Relaxed structures from a DFT study of these cases:
- H2 adsorbed on TiN(111), with a full layer of O in the places of the next N, and H on one O in three, carrying the product of Mo(CO)6 → Mo(CO)5* + CO
- the reaction Mo(CO)5* + H2 → Mo(CO)5(H2) (which leaves the surface) on TiN(111), with a full layer of O in the places of the next N, and H on one O in three, carrying the product of Mo(CO)6 → Mo(CO)5* + CO
- the reaction Mo(CO)5* + H2 → MoH(CO)5* + H* (with that H on an atom that held the fragment) on TiN(111), with a full layer of O in the places of the next N, and H on one O in three, carrying the product of Mo(CO)6 → Mo(CO)5* + CO
- the reaction Mo(CO)5* + H2 → Mo(CO)4(H2)* + CO on TiN(111), with a full layer of O in the places of the next N, and H on one O in three, carrying the product of Mo(CO)6 → Mo(CO)5* + CO

They can include metastable forms and reference structures, such as a clean host or a free molecule. Learned potentials proposed many of the starting structures, and made any amorphous part.

A slab (C4H6MoN36O28Ti48), relaxed in r2SCAN+rVV10 with the first 48 atoms held:
123
Lattice="10.3475 0 0 -5.1737 8.9612 0 0 0 30" pbc="T T F"
O 1.725 0 6
O 6.898 0 6
O -0.862 1.494 6
O 4.312 1.494 6
O 1.725 2.987 6
O 6.898 2.987 6
O -0.862 4.481 6
O 4.312 4.481 6
O -3.449 5.974 6
O 1.725 5.974 6
O -0.862 7.468 6
O 4.312 7.468 6
Ti 3.449 0 6.95
Ti 8.623 0 6.95
Ti 0.862 1.494 6.95
Ti 6.036 1.494 6.95
Ti -1.725 2.987 6.95
Ti 3.449 2.987 6.95
Ti 0.862 4.481 6.95
Ti 6.036 4.481 6.95
Ti -1.725 5.974 6.95
Ti 3.449 5.974 6.95
Ti -4.312 7.468 6.95
Ti 0.862 7.468 6.95
N 0 0 8.17
N 5.174 0 8.17
N 2.587 1.494 8.17
N 7.761 1.494 8.17
N 0 2.987 8.17
N 5.174 2.987 8.17
N -2.587 4.481 8.17
N 2.587 4.481 8.17
N 0 5.974 8.17
N 5.174 5.974 8.17
N -2.587 7.468 8.17
N 2.587 7.468 8.17
Ti 1.725 0 9.389
Ti 6.898 0 9.389
Ti -0.862 1.494 9.389
Ti 4.312 1.494 9.389
Ti 1.725 2.987 9.389
Ti 6.898 2.987 9.389
Ti -0.862 4.481 9.389
Ti 4.312 4.481 9.389
Ti -3.449 5.974 9.389
Ti 1.725 5.974 9.389
Ti -0.862 7.468 9.389
Ti 4.312 7.468 9.389
N 0.862 1.496 10.614
N 6.034 1.497 10.611
N -1.718 2.986 10.611
N 3.452 2.985 10.614
N 0.86 4.477 10.612
N 6.031 4.475 10.611
N -1.726 5.981 10.61
N 3.444 5.974 10.613
N -4.308 7.467 10.612
N 0.866 7.47 10.613
N -1.727 8.96 10.613
N 3.449 8.956 10.612
Ti 0.004 -0.001 11.836
Ti 5.17 0.004 11.836
Ti 2.586 1.493 11.842
Ti 7.761 1.491 11.826
Ti -2.587 4.481 11.821
Ti 2.584 4.471 11.842
Ti 0 5.974 11.828
Ti 5.171 5.976 11.829
Ti 2.588 7.466 11.848
Ti 0.006 2.984 11.853
Ti 5.17 2.984 11.854
Ti -2.587 7.472 11.852
N -0.861 1.5 13.063
N 4.315 1.504 13.074
N 1.716 2.985 13.076
N 6.886 2.985 13.057
N -0.855 4.47 13.062
N 4.314 4.469 13.068
N -3.443 5.986 13.059
N 1.73 5.982 13.069
N -0.874 7.465 13.064
N 4.296 7.465 13.068
N 1.731 8.95 13.066
N -3.444 8.95 13.07
Ti 3.486 0.057 14.244
Ti 0.893 1.434 14.235
Ti 8.539 2.987 14.241
Ti 6.075 4.549 14.237
Ti -1.686 5.901 14.247
Ti 5.954 7.463 14.245
Ti 8.662 0.067 14.253
Ti 6.075 1.425 14.252
Ti 3.378 2.982 14.265
Ti 0.903 4.547 14.255
Ti 3.489 5.899 14.258
Ti 0.78 7.465 14.251
O 7.759 4.478 15.25
O 5.18 0.002 15.253
O 7.762 1.495 15.257
O 2.582 4.477 15.27
O -0.005 5.973 15.255
O 5.175 5.97 15.258
O 5.172 8.957 15.267
O 2.576 1.468 15.367
O -0.021 2.99 15.362
O 5.205 3 15.352
O -2.591 7.453 15.37
O 2.58 7.465 15.383
H -0.046 3.022 16.326
H 5.292 3.078 16.317
H -2.561 7.464 16.336
H 2.543 7.453 16.347
H 0.883 0.254 17.192
Mo 2.578 1.323 17.721
C -1.253 8.748 17.876
H -4.055 8.937 17.889
C 4.106 2.465 18.016
C 1.48 3.008 17.977
O -0.441 7.982 18.141
O 5.037 3.142 18.194
O 0.94 3.985 18.256
C 2.427 1.143 19.66
O 2.343 1.051 20.805

A slab (C5H6MoN36O29Ti48), relaxed in r2SCAN+rVV10 with the first 48 atoms held:
125
Lattice="10.3475 0 0 -5.1737 8.9612 0 0 0 30" pbc="T T F"
O 1.725 0 6
O 6.898 0 6
O -0.862 1.494 6
O 4.312 1.494 6
O 1.725 2.987 6
O 6.898 2.987 6
O -0.862 4.481 6
O 4.312 4.481 6
O -3.449 5.974 6
O 1.725 5.974 6
O -0.862 7.468 6
O 4.312 7.468 6
Ti 3.449 0 6.95
Ti 8.623 0 6.95
Ti 0.862 1.494 6.95
Ti 6.036 1.494 6.95
Ti -1.725 2.987 6.95
Ti 3.449 2.987 6.95
Ti 0.862 4.481 6.95
Ti 6.036 4.481 6.95
Ti -1.725 5.974 6.95
Ti 3.449 5.974 6.95
Ti -4.312 7.468 6.95
Ti 0.862 7.468 6.95
N 0 0 8.17
N 5.174 0 8.17
N 2.587 1.494 8.17
N 7.761 1.494 8.17
N 0 2.987 8.17
N 5.174 2.987 8.17
N -2.587 4.481 8.17
N 2.587 4.481 8.17
N 0 5.974 8.17
N 5.174 5.974 8.17
N -2.587 7.468 8.17
N 2.587 7.468 8.17
Ti 1.725 0 9.389
Ti 6.898 0 9.389
Ti -0.862 1.494 9.389
Ti 4.312 1.494 9.389
Ti 1.725 2.987 9.389
Ti 6.898 2.987 9.389
Ti -0.862 4.481 9.389
Ti 4.312 4.481 9.389
Ti -3.449 5.974 9.389
Ti 1.725 5.974 9.389
Ti -0.862 7.468 9.389
Ti 4.312 7.468 9.389
N 0.863 1.497 10.614
N 6.034 1.497 10.611
N -1.717 2.986 10.611
N 3.451 2.985 10.614
N 0.86 4.477 10.612
N 6.031 4.475 10.61
N -1.726 5.981 10.61
N 3.444 5.974 10.614
N -4.308 7.467 10.612
N 0.866 7.469 10.613
N -1.728 8.96 10.613
N 3.449 8.956 10.612
Ti 0.005 0.001 11.836
Ti 5.17 0.003 11.836
Ti 2.586 1.495 11.844
Ti 7.76 1.491 11.823
Ti -2.588 4.481 11.82
Ti 2.584 4.471 11.843
Ti 0 5.975 11.829
Ti 5.171 5.975 11.827
Ti 2.588 7.465 11.848
Ti 0.007 2.984 11.855
Ti 5.17 2.985 11.853
Ti -2.587 7.472 11.852
N -0.858 1.5 13.064
N 4.315 1.504 13.074
N 1.714 2.983 13.08
N 6.885 2.985 13.055
N -0.856 4.472 13.06
N 4.314 4.468 13.068
N -3.443 5.986 13.059
N 1.731 5.983 13.069
N -0.873 7.464 13.065
N 4.296 7.464 13.066
N 1.732 8.948 13.065
N -3.445 8.953 13.071
Ti 3.485 0.056 14.242
Ti 6.076 1.422 14.246
Ti 8.539 2.985 14.234
Ti 6.077 4.55 14.236
Ti -1.686 5.9 14.25
Ti 5.954 7.464 14.244
Ti 8.662 0.068 14.253
Ti 0.898 1.431 14.251
Ti 3.375 2.981 14.264
Ti 0.905 4.547 14.253
Ti 3.489 5.899 14.259
Ti 0.782 7.463 14.253
O 5.181 0.003 15.252
O 7.761 1.495 15.256
O 2.582 4.477 15.273
O 7.759 4.476 15.25
O -0.005 5.972 15.258
O 5.176 5.969 15.256
O 5.17 8.956 15.254
O 2.587 1.466 15.377
O -0.028 2.999 15.358
O 5.203 2.996 15.356
O -2.591 7.452 15.366
O 2.586 7.466 15.384
H -0.104 3.077 16.318
H 5.288 3.073 16.315
H -2.596 7.494 16.332
H 2.583 7.464 16.349
Mo 2.594 1.235 17.758
C -4.136 8.834 17.849
C -1.105 8.752 17.844
C 1.268 2.735 18.031
C 4.03 2.618 18.053
O -0.278 8 18.089
O 5.356 8.122 18.114
O 4.837 3.396 18.323
O 0.53 3.581 18.288
C 2.577 1.051 19.704
O 2.566 0.945 20.85
H 6.4 4.763 23.411
H 5.765 5.072 23.636

A slab (C5H6MoN36O29Ti48), relaxed in r2SCAN+rVV10 with the first 48 atoms held:
125
Lattice="10.3475 0 0 -5.1737 8.9612 0 0 0 30" pbc="T T F"
O 1.725 0 6
O 6.898 0 6
O -0.862 1.494 6
O 4.312 1.494 6
O 1.725 2.987 6
O 6.898 2.987 6
O -0.862 4.481 6
O 4.312 4.481 6
O -3.449 5.974 6
O 1.725 5.974 6
O -0.862 7.468 6
O 4.312 7.468 6
Ti 3.449 0 6.95
Ti 8.623 0 6.95
Ti 0.862 1.494 6.95
Ti 6.036 1.494 6.95
Ti -1.725 2.987 6.95
Ti 3.449 2.987 6.95
Ti 0.862 4.481 6.95
Ti 6.036 4.481 6.95
Ti -1.725 5.974 6.95
Ti 3.449 5.974 6.95
Ti -4.312 7.468 6.95
Ti 0.862 7.468 6.95
N 0 0 8.17
N 5.174 0 8.17
N 2.587 1.494 8.17
N 7.761 1.494 8.17
N 0 2.987 8.17
N 5.174 2.987 8.17
N -2.587 4.481 8.17
N 2.587 4.481 8.17
N 0 5.974 8.17
N 5.174 5.974 8.17
N -2.587 7.468 8.17
N 2.587 7.468 8.17
Ti 1.725 0 9.389
Ti 6.898 0 9.389
Ti -0.862 1.494 9.389
Ti 4.312 1.494 9.389
Ti 1.725 2.987 9.389
Ti 6.898 2.987 9.389
Ti -0.862 4.481 9.389
Ti 4.312 4.481 9.389
Ti -3.449 5.974 9.389
Ti 1.725 5.974 9.389
Ti -0.862 7.468 9.389
Ti 4.312 7.468 9.389
N 0.862 1.496 10.614
N 6.034 1.497 10.611
N -1.717 2.986 10.611
N 3.451 2.985 10.614
N 0.861 4.477 10.612
N 6.031 4.475 10.61
N -1.726 5.981 10.611
N 3.445 5.974 10.614
N -4.308 7.467 10.612
N 0.866 7.469 10.612
N -1.728 8.96 10.614
N 3.45 8.956 10.612
Ti 0.006 0 11.838
Ti 5.17 0.003 11.835
Ti 2.585 1.494 11.844
Ti 7.76 1.491 11.823
Ti 2.584 4.472 11.843
Ti 7.759 4.481 11.819
Ti 0 5.975 11.827
Ti 5.171 5.975 11.829
Ti 2.588 7.466 11.848
Ti 0.007 2.985 11.854
Ti 5.17 2.985 11.853
Ti -2.587 7.472 11.852
N -0.858 1.5 13.064
N 4.314 1.504 13.073
N 1.713 2.983 13.079
N 6.884 2.985 13.055
N -0.855 4.471 13.058
N 4.314 4.469 13.069
N -3.444 5.985 13.059
N 1.731 5.983 13.069
N -0.872 7.465 13.063
N 4.298 7.464 13.068
N 1.732 8.948 13.064
N -3.445 8.953 13.074
Ti 3.484 0.056 14.244
Ti 6.077 1.421 14.244
Ti 8.539 2.985 14.232
Ti 6.077 4.55 14.237
Ti -1.685 5.902 14.244
Ti 5.955 7.465 14.25
Ti 8.662 0.068 14.254
Ti 0.898 1.432 14.254
Ti 3.375 2.983 14.261
Ti 0.904 4.547 14.253
Ti 3.49 5.9 14.26
Ti 0.781 7.462 14.252
O 5.181 0.003 15.249
O 7.76 1.496 15.255
O 2.581 4.478 15.273
O 7.758 4.476 15.25
O -0.006 5.972 15.258
O 5.178 5.968 15.258
O 5.17 8.957 15.257
O 2.589 1.472 15.376
O -0.031 3.002 15.355
O 5.201 2.991 15.357
O -2.585 7.451 15.366
O 2.585 7.466 15.384
H -0.116 3.084 16.314
H 5.268 3.051 16.318
H -2.57 7.433 16.334
H 2.579 7.466 16.349
H -2.552 5.649 17.63
Mo 2.602 1.29 17.757
C -4.03 8.789 17.854
C -0.993 8.915 17.852
C 1.151 2.656 18.046
C 3.897 2.818 18.03
H -2.199 6.072 18.132
O 5.496 8.035 18.109
O -0.123 8.221 18.119
O 0.337 3.429 18.312
O 4.61 3.683 18.293
C 2.622 1.119 19.704
O 2.633 1.014 20.85

A slab (C5H4MoN36O29Ti48), relaxed in r2SCAN+rVV10 with the first 48 atoms held:
123
Lattice="10.3475 0 0 -5.1737 8.9612 0 0 0 30" pbc="T T F"
O 1.725 0 6
O 6.898 0 6
O -0.862 1.494 6
O 4.312 1.494 6
O 1.725 2.987 6
O 6.898 2.987 6
O -0.862 4.481 6
O 4.312 4.481 6
O -3.449 5.974 6
O 1.725 5.974 6
O -0.862 7.468 6
O 4.312 7.468 6
Ti 3.449 0 6.95
Ti 8.623 0 6.95
Ti 0.862 1.494 6.95
Ti 6.036 1.494 6.95
Ti -1.725 2.987 6.95
Ti 3.449 2.987 6.95
Ti 0.862 4.481 6.95
Ti 6.036 4.481 6.95
Ti -1.725 5.974 6.95
Ti 3.449 5.974 6.95
Ti -4.312 7.468 6.95
Ti 0.862 7.468 6.95
N 0 0 8.17
N 5.174 0 8.17
N 2.587 1.494 8.17
N 7.761 1.494 8.17
N 0 2.987 8.17
N 5.174 2.987 8.17
N -2.587 4.481 8.17
N 2.587 4.481 8.17
N 0 5.974 8.17
N 5.174 5.974 8.17
N -2.587 7.468 8.17
N 2.587 7.468 8.17
Ti 1.725 0 9.389
Ti 6.898 0 9.389
Ti -0.862 1.494 9.389
Ti 4.312 1.494 9.389
Ti 1.725 2.987 9.389
Ti 6.898 2.987 9.389
Ti -0.862 4.481 9.389
Ti 4.312 4.481 9.389
Ti -3.449 5.974 9.389
Ti 1.725 5.974 9.389
Ti -0.862 7.468 9.389
Ti 4.312 7.468 9.389
N 0.862 1.496 10.614
N 6.034 1.496 10.612
N -1.718 2.985 10.611
N 3.451 2.984 10.614
N 0.86 4.476 10.61
N 6.031 4.475 10.61
N -1.728 5.98 10.611
N 3.445 5.976 10.613
N -4.308 7.467 10.613
N 0.866 7.47 10.612
N -1.728 8.959 10.614
N 3.451 8.957 10.613
Ti 0.008 0 11.844
Ti 5.169 0.001 11.836
Ti 2.583 1.491 11.843
Ti 7.758 1.49 11.827
Ti 2.584 4.473 11.836
Ti 7.759 4.477 11.82
Ti -0.001 5.974 11.823
Ti 5.17 5.974 11.829
Ti 2.589 7.469 11.848
Ti 0.005 2.985 11.853
Ti 5.171 2.985 11.851
Ti -2.588 7.475 11.855
N -0.855 1.5 13.069
N 4.314 1.499 13.072
N 1.711 2.983 13.074
N 6.882 2.986 13.06
N -0.855 4.468 13.055
N 4.318 4.472 13.064
N -3.447 5.982 13.059
N 1.729 5.985 13.064
N -0.873 7.467 13.064
N 4.298 7.468 13.069
N 1.734 8.949 13.067
N -3.442 8.953 13.08
Ti 6.079 1.423 14.245
Ti 3.38 2.988 14.239
Ti 8.54 2.986 14.235
Ti 0.902 4.549 14.248
Ti -1.683 5.901 14.233
Ti 3.482 0.059 14.254
Ti 8.666 0.07 14.261
Ti 0.903 1.431 14.264
Ti 6.078 4.55 14.251
Ti 3.491 5.905 14.253
Ti 0.78 7.466 14.252
Ti 5.955 7.47 14.251
O 7.761 1.496 15.256
O -2.586 4.48 15.25
O 2.577 4.483 15.251
O -0.005 5.971 15.256
O 5.175 5.968 15.258
O -5.172 8.957 15.274
O 0.002 8.959 15.254
O 2.608 1.505 15.377
O -0.025 3.006 15.357
O 5.185 2.99 15.365
O -2.587 7.434 15.358
O 2.585 7.466 15.383
H -0.134 3.037 16.316
H 5.146 2.966 16.332
H -2.62 7.323 16.316
H 2.586 7.461 16.349
C 4.776 1 17.847
Mo 2.807 1.628 17.758
C 3.28 3.638 17.844
C 0.876 2.13 18.05
C -2.951 8.677 18.039
O 5.827 0.63 18.108
O 3.5 4.733 18.093
O -0.21 2.408 18.319
O -3.281 7.604 18.297
C 2.974 1.713 19.704
O 3.071 1.765 20.849
